Relaxed surfaces of CsTi15N12O6 (P-31m)

Miller indices refer to the conventional cell with roughly a = 5.2 Å, c = 17.0 Å. A slab's termination, or an adsorbate's site, needn't be the most stable one. Unless it was free, the lattice is the bulk crystal's, which may come from another functional.

A (2-1-14) slab (5 Cs, 60 N, 30 O and 75 Ti atoms), relaxed in r2SCAN:
170
Lattice="8.9689 0 0 0 19.8451 0 0 0 26.437" pbc="T T F"
O 1.482 4.292 8.154
O 4.484 4.279 8.17
O 7.487 4.292 8.154
N 1.491 1.704 8.621
N 4.484 1.701 8.621
N 7.478 1.704 8.621
Ti 0 3.215 8.616
Ti 2.98 3.242 8.597
Ti 5.989 3.242 8.597
Cs 0 7.116 8.726
N 4.484 18.653 8.75
N 1.496 18.655 8.75
N 7.473 18.655 8.75
Ti 0 0.245 8.862
Ti 2.991 0.256 8.861
Ti 5.978 0.256 8.861
N 1.496 15.745 8.88
N 4.484 15.745 8.881
N 7.473 15.745 8.88
N 1.495 12.8 8.981
N 4.484 12.8 8.983
N 7.474 12.8 8.981
Ti 0 17.196 9.002
Ti 2.989 17.198 9
Ti 5.98 17.198 9
Ti 0 14.303 9.118
Ti 2.989 14.3 9.116
Ti 5.98 14.3 9.116
O 1.48 10.042 9.245
O 7.489 10.042 9.245
O 4.484 10.064 9.258
Ti 0 11.404 9.261
Ti 2.988 11.39 9.255
Ti 5.981 11.39 9.255
O 0 3.254 10.472
O 2.989 3.266 10.456
O 5.98 3.266 10.456
Ti 1.507 1.864 10.77
Ti 4.484 1.872 10.777
Ti 7.462 1.864 10.77
N 0 0.445 10.863
N 2.992 0.444 10.861
N 5.977 0.444 10.861
Cs 4.484 5.952 10.887
Ti 1.495 18.83 10.949
Ti 4.484 18.836 10.943
Ti 7.474 18.83 10.949
N 0 17.316 10.991
N 2.992 17.316 10.989
N 5.977 17.316 10.989
N 0 14.364 11.121
N 2.991 14.364 11.12
N 5.978 14.364 11.12
Ti 1.495 15.825 11.068
Ti 4.484 15.822 11.068
Ti 7.474 15.825 11.068
Ti 4.484 9.857 11.239
N 0 11.368 11.231
N 2.988 11.367 11.231
N 5.981 11.367 11.231
Ti 1.499 12.882 11.174
Ti 4.484 12.875 11.173
Ti 7.47 12.882 11.174
Ti 1.509 9.847 11.251
Ti 7.46 9.847 11.251
O 0 8.568 11.438
O 2.994 8.566 11.457
O 5.975 8.566 11.457
O 1.489 1.89 12.79
O 4.484 1.885 12.789
O 7.48 1.89 12.79
Ti 2.981 0.573 12.933
Ti 5.988 0.573 12.933
Ti 0 0.567 12.959
Ti 0 17.418 13.109
Ti 2.987 17.419 13.112
Ti 5.982 17.419 13.112
N 1.494 18.927 13.077
N 4.484 18.924 13.075
N 7.474 18.927 13.077
Cs 0 4.518 13.218
Ti 0 14.44 13.218
Ti 2.988 14.44 13.218
Ti 5.981 14.44 13.218
N 1.494 15.929 13.158
N 4.484 15.93 13.158
N 7.475 15.929 13.158
Ti 0 11.463 13.328
Ti 2.987 11.462 13.325
Ti 5.982 11.462 13.325
N 1.494 12.952 13.279
N 4.484 12.951 13.279
N 7.475 12.952 13.279
N 1.494 9.954 13.36
N 4.484 9.957 13.362
N 7.474 9.954 13.36
Ti 0 8.469 13.478
Ti 2.981 8.463 13.504
Ti 5.988 8.463 13.504
O 1.489 7.146 13.647
O 7.48 7.146 13.647
O 4.484 7.151 13.648
O 0 0.468 14.999
O 2.994 0.47 14.98
O 5.975 0.47 14.98
N 0 17.513 15.206
N 2.988 17.514 15.206
N 5.981 17.514 15.206
Ti 1.509 19.034 15.186
Ti 4.484 19.024 15.198
Ti 7.46 19.034 15.186
N 0 14.517 15.316
N 2.991 14.517 15.317
N 5.978 14.517 15.317
Ti 1.499 15.999 15.263
Ti 4.484 16.006 15.264
Ti 7.47 15.999 15.263
N 0 11.565 15.446
N 2.992 11.565 15.448
N 5.977 11.565 15.448
Ti 1.495 13.056 15.369
Ti 4.484 13.059 15.369
Ti 7.474 13.056 15.369
Cs 4.484 3.084 15.55
Ti 4.484 10.045 15.494
Ti 1.495 10.051 15.488
Ti 7.474 10.051 15.488
N 0 8.59 15.574
N 2.992 8.592 15.576
N 5.977 8.592 15.576
Ti 1.507 7.171 15.667
Ti 4.484 7.164 15.66
Ti 7.462 7.171 15.667
O 0 5.781 15.965
O 2.989 5.77 15.981
O 5.98 5.77 15.981
Ti 0 17.477 17.176
Ti 2.988 17.491 17.182
Ti 5.981 17.491 17.182
O 1.48 18.839 17.192
O 4.484 18.817 17.179
O 7.489 18.839 17.192
Ti 0 14.578 17.319
Ti 2.989 14.581 17.321
Ti 5.98 14.581 17.321
Ti 0 11.684 17.435
Ti 2.989 11.683 17.437
Ti 5.98 11.683 17.437
N 1.495 16.081 17.456
N 4.484 16.081 17.454
N 7.474 16.081 17.456
Ti 0 8.79 17.575
Ti 2.991 8.78 17.576
Ti 5.978 8.78 17.576
N 1.496 13.136 17.557
N 4.484 13.136 17.556
N 7.473 13.136 17.557
Cs 0 1.919 17.711
N 1.496 10.226 17.687
N 4.484 10.228 17.687
N 7.473 10.226 17.687
Ti 0 5.82 17.821
Ti 2.98 5.794 17.84
Ti 5.989 5.794 17.84
N 1.491 7.331 17.816
N 4.484 7.334 17.816
N 7.478 7.331 17.816
O 1.482 4.744 18.283
O 7.487 4.744 18.283
O 4.484 4.757 18.267
